Relaxed structures: In0.125Al0.75Ga0.125N/AlN on AlN(10−10)

Each layer is strained to the substrate's lattice, and an alloy is one quasirandom cell.

Bulk In0.125Al0.75Ga0.125N, strained in its (10-10) plane (12 Al, 2 Ga, 2 In and 16 N atoms), relaxed in r2SCAN+rVV10:
32
Lattice="9.94 0 0 0 6.204 0 0 -3.102 5.5692" pbc="T T T"
N 0.588 1.653 0.824
N 0.525 4.544 0.824
Al 3.761 1.559 0.899
N 5.653 1.561 0.89
Ga 8.625 1.577 0.914
Al 3.764 4.647 0.899
N 5.652 4.644 0.887
Al 8.618 4.63 0.916
N 3.286 0 1.723
Al 6.226 -0.001 1.832
In 1.189 -0.012 1.87
N 8.112 -0.033 1.883
Ga 1.235 3.108 1.857
N 3.207 3.105 1.877
Al 6.168 3.104 1.87
N 8.039 3.137 1.914
In 3.749 0.006 3.732
N 5.849 0.004 3.69
Al 8.617 0.001 3.731
N 0.613 3.1 3.717
Al 3.694 3.101 3.736
N 5.59 3.099 3.706
Al 8.669 3.099 3.701
N 0.57 -0.002 3.852
Al 6.232 -1.572 4.639
N 8.087 -1.576 4.614
Al 6.243 1.574 4.642
N 3.055 -1.67 4.74
Al 1.178 -1.563 4.656
Al 1.163 1.559 4.667
N 8.104 1.575 4.657
N 3.042 1.674 4.747

A superlattice of the two layers (56 Al, 4 Ga, 4 In and 64 N atoms), relaxed in r2SCAN:
128
Lattice="9.94 0 0 0 6.204 0 0 0 21.8851" pbc="T T T"
N 0.609 1.671 0.796
N 0.543 4.526 0.799
Al 3.772 1.584 0.887
N 5.662 1.562 0.942
Ga 8.638 1.587 0.924
Al 3.775 4.62 0.887
N 5.659 4.643 0.941
Al 8.63 4.62 0.931
N 3.273 6.203 1.662
In 1.176 6.193 1.846
Ga 1.246 3.107 1.863
N 3.214 3.104 1.891
Al 6.183 3.104 1.906
N 8.056 3.136 1.938
Al 6.246 6.203 1.856
N 8.138 6.171 1.893
In 3.742 0.006 3.689
N 5.847 0.004 3.704
Al 8.634 0.001 3.742
N 0.622 3.1 3.725
Al 3.706 3.101 3.744
N 5.601 3.1 3.728
Al 8.68 3.099 3.719
N 0.589 6.202 3.849
N 8.096 4.631 4.625
Al 1.179 1.561 4.674
Al 6.249 1.571 4.652
N 8.113 1.572 4.666
N 3.057 1.666 4.741
N 3.07 4.541 4.735
Al 1.194 4.639 4.664
Al 6.239 4.634 4.65
N 0.54 1.452 6.406
N 0.605 4.745 6.407
Al 3.769 1.547 6.468
N 5.657 1.545 6.46
Al 8.633 1.53 6.489
Al 3.766 4.66 6.47
N 5.66 4.661 6.465
Ga 8.64 4.678 6.492
N 3.289 3.101 7.306
Ga 1.246 0.006 7.43
N 3.215 0.004 7.438
Al 6.177 0.004 7.43
Al 6.236 3.1 7.401
N 8.048 0.038 7.479
In 1.191 3.089 7.488
N 8.126 3.067 7.462
N 0.609 0.001 9.288
Al 3.703 0.001 9.288
N 5.602 0.001 9.256
Al 8.671 0.005 9.263
In 3.755 3.103 9.326
N 5.861 3.103 9.255
Al 8.619 3.099 9.315
N 0.572 3.102 9.491
Al 6.243 1.524 10.194
N 8.113 1.522 10.221
Al 6.244 4.682 10.192
N 8.115 4.683 10.213
N 3.042 1.412 10.298
Al 1.17 1.515 10.268
Al 1.17 4.69 10.266
N 3.042 4.794 10.297
Al 3.694 1.526 12.043
N 5.596 1.549 11.981
Al 8.67 1.543 12.023
Al 3.695 4.68 12.042
N 5.597 4.656 11.98
Al 8.67 4.662 12.019
N 0.617 1.536 12.06
N 0.617 4.669 12.058
Al 6.181 0.001 12.905
N 8.071 0 12.921
Al 1.213 3.103 12.922
N 3.116 3.103 12.912
Al 6.181 3.103 12.893
N 8.078 3.103 12.905
Al 1.218 0 12.954
N 3.114 0 12.968
N 0.622 0 14.731
Al 3.707 0 14.737
N 5.602 0 14.705
Al 8.666 0 14.713
N 0.629 3.102 14.715
Al 3.701 3.102 14.712
N 5.599 3.102 14.696
Al 8.669 3.102 14.705
Al 1.216 1.551 15.612
N 3.116 1.554 15.619
Al 6.188 1.553 15.607
N 8.082 1.553 15.609
Al 1.217 4.653 15.611
N 3.116 4.65 15.618
Al 6.187 4.652 15.606
N 8.082 4.651 15.606
N 0.628 1.547 17.397
Al 3.707 1.55 17.408
N 5.603 1.55 17.405
Al 8.67 1.55 17.404
N 0.628 4.656 17.395
Al 3.706 4.654 17.406
N 5.602 4.654 17.403
Al 8.671 4.653 17.399
Al 1.22 3.102 18.273
N 3.118 3.102 18.293
Al 6.19 3.103 18.305
N 8.082 3.105 18.296
Al 1.218 6.203 18.296
N 3.118 6.203 18.31
Al 6.188 6.203 18.313
N 8.087 6.201 18.306
N 0.63 3.101 20.04
Al 3.71 3.104 20.078
N 5.6 3.105 20.101
Al 8.676 3.107 20.086
N 0.64 6.201 20.092
Al 3.703 6.2 20.109
N 5.597 6.201 20.113
Al 8.677 6.197 20.102
Al 1.233 1.574 20.947
N 3.134 1.569 20.992
Al 6.187 1.555 21.004
N 8.063 1.554 20.954
Al 1.22 4.626 20.961
N 3.123 4.633 20.999
Al 6.195 4.649 21.009
N 8.078 4.649 21.005
